Relaxed surfaces of Al4SiTe4 (I-4)

Miller indices refer to the conventional cell with roughly a = 9.3 Å, c = 6.0 Å. A slab's termination, or an adsorbate's site, needn't be the most stable one. Unless it was free, the lattice is the bulk crystal's, which may come from another functional.

A (110) slab (8 Al, 2 Si and 8 Te atoms), relaxed in r2SCAN:
18
Lattice="5.9956 0 0 2.9978 6.665 0 0 0 26.3142" pbc="T T F"
Te 2.945 5.331 7.02
Te 5.997 2.676 8.335
Al 1.27 0.356 8.38
Al 7.529 4.758 9.134
Si 6.104 6.619 9.864
Al 4.443 1.919 10.401
Te 2.99 3.969 11.26
Al 4.624 6.038 11.726
Te 6.069 1.421 12.48
Te 6.069 5.244 13.834
Al 4.624 0.627 14.588
Te 2.99 2.696 15.054
Al 4.443 4.746 15.913
Si 0.109 0.046 16.45
Al 1.533 1.907 17.18
Al 7.266 6.309 17.934
Te 5.997 3.989 17.979
Te 2.945 1.334 19.294

A (231) slab (20 Al, 5 Si and 20 Te atoms), relaxed in r2SCAN with the first 20 atoms held:
45
Lattice="7.3082 0 0 -1.1597 15.2081 0 0 0 27.9722" pbc="T T F"
Al 4.756 5.658 11.366
Si 2.459 4.915 11.675
Al 3.783 9.704 11.923
Te 1.22 8.965 12.071
Te 0.146 12.967 12.603
Al 2.424 2.7 12.682
Al 1.334 6.513 13.125
Te -0.053 1.822 13.165
Te 6.135 5.734 13.653
Al -0.093 10.573 13.763
Si 4.919 9.83 14.071
Al -1.066 14.619 14.319
Te 3.68 13.88 14.467
Te 3.765 2.674 15
Al 4.883 7.615 15.078
Al 3.793 11.428 15.521
Te 2.406 6.737 15.561
Te 1.286 10.649 16.05
Al 3.526 0.28 16.159
Si 0.07 14.745 16.468
Te 2.034 14.4 6.991
Te 2.241 3.247 7.582
Al 3.956 14.2 8.573
Al 2.132 0.9 8.658
Si 7.169 0.053 9.299
Te 5.973 4.035 9.609
Al 1.291 4.261 9.693
Te 3.912 11.837 10.016
Te 4.739 7.99 10.173
Al 5.81 13.351 10.691
Al 6.016 1.622 10.752
Te 3.497 0.791 11.11
Al 2.464 4.318 16.627
Al -0.36 12.456 17.008
Te -0.158 3.709 17.079
Te 6.052 7.77 17.41
Al 0.054 1.156 17.874
Te 4.786 11.609 17.971
Te 4.911 0.192 18.494
Si 3.42 4.564 18.849
Al 5.586 5.701 18.777
Al 3.481 2.247 19.168
Al 1.094 4.211 19.577
Te 1.21 1.532 20.272
Te 6.855 5.607 21.017

A (310) slab (16 Al, 4 Si and 16 Te atoms), relaxed in r2SCAN with the first 18 atoms held:
36
Lattice="5.9956 0 0 2.9978 14.9034 0 0 0 28.1506" pbc="T T F"
Te 3.025 14.397 11.38
Al 4.568 12.222 11.552
Te 2.97 10.147 12.079
Al 4.426 7.909 12.285
Si 2.998 5.961 12.585
Al 4.426 4.014 12.885
Te 2.97 1.776 13.091
Al 7.565 14.604 13.618
Te 6.023 12.429 13.79
Te 6.023 8.436 14.36
Al 1.57 6.261 14.533
Te 5.968 4.186 15.059
Al 1.428 1.948 15.266
Si 0 0 15.566
Al 4.426 12.956 15.865
Te 2.97 10.718 16.072
Al 4.568 8.642 16.599
Te 3.025 6.468 16.771
Te 3.128 13.828 7.26
Te 2.904 9.394 7.684
Al 4.154 11.584 8.039
Al 7.676 13.441 9.311
Si 5.975 11.801 9.613
Al 7.508 9.873 9.83
Te 5.926 7.701 10.054
Te 5.796 3.55 10.686
Al 1.172 5.63 11.091
Al 4.17 0.331 17.06
Te 2.798 2.411 17.464
Te 5.926 13.164 18.096
Al 7.508 10.992 18.32
Si 5.975 9.064 18.538
Al 1.681 7.424 18.84
Al 4.154 9.28 20.112
Te 2.904 11.471 20.466
Te 3.128 7.037 20.891

A (121) slab (12 Al, 3 Si and 12 Te atoms), relaxed in r2SCAN with the first 10 atoms held:
27
Lattice="7.3082 0 0 -3.6191 10.5685 0 0 0 25.4134" pbc="T T F"
Al 0.104 7.553 11.049
Te 4.906 6.675 11.387
Te 2.535 3.389 12.004
Al 2.297 0.794 12.59
Si 0 0 12.723
Al 3.653 8.183 13.201
Te 1.177 7.219 13.472
Te -1.239 3.855 14.027
Al 1.324 4.608 14.05
Al 6.183 1.228 14.497
Te 4.543 6.068 6.877
Al -0.817 5.477 8.299
Te 3.577 9.756 8.41
Al 3.551 7.254 9.006
Si 1.223 6.332 9.28
Te 6.206 2.928 9.372
Al 0.884 4.19 10.244
Al 6.246 0.239 10.535
Te -0.002 10.222 10.557
Te 3.754 0.152 14.827
Te -2.516 7.846 15.5
Al 2.316 1.962 15.939
Al 4.618 5.386 16.122
Si 2.413 4.289 16.186
Al 0.097 3.857 16.834
Te 0.038 1.137 16.923
Te -1.502 5.013 18.387
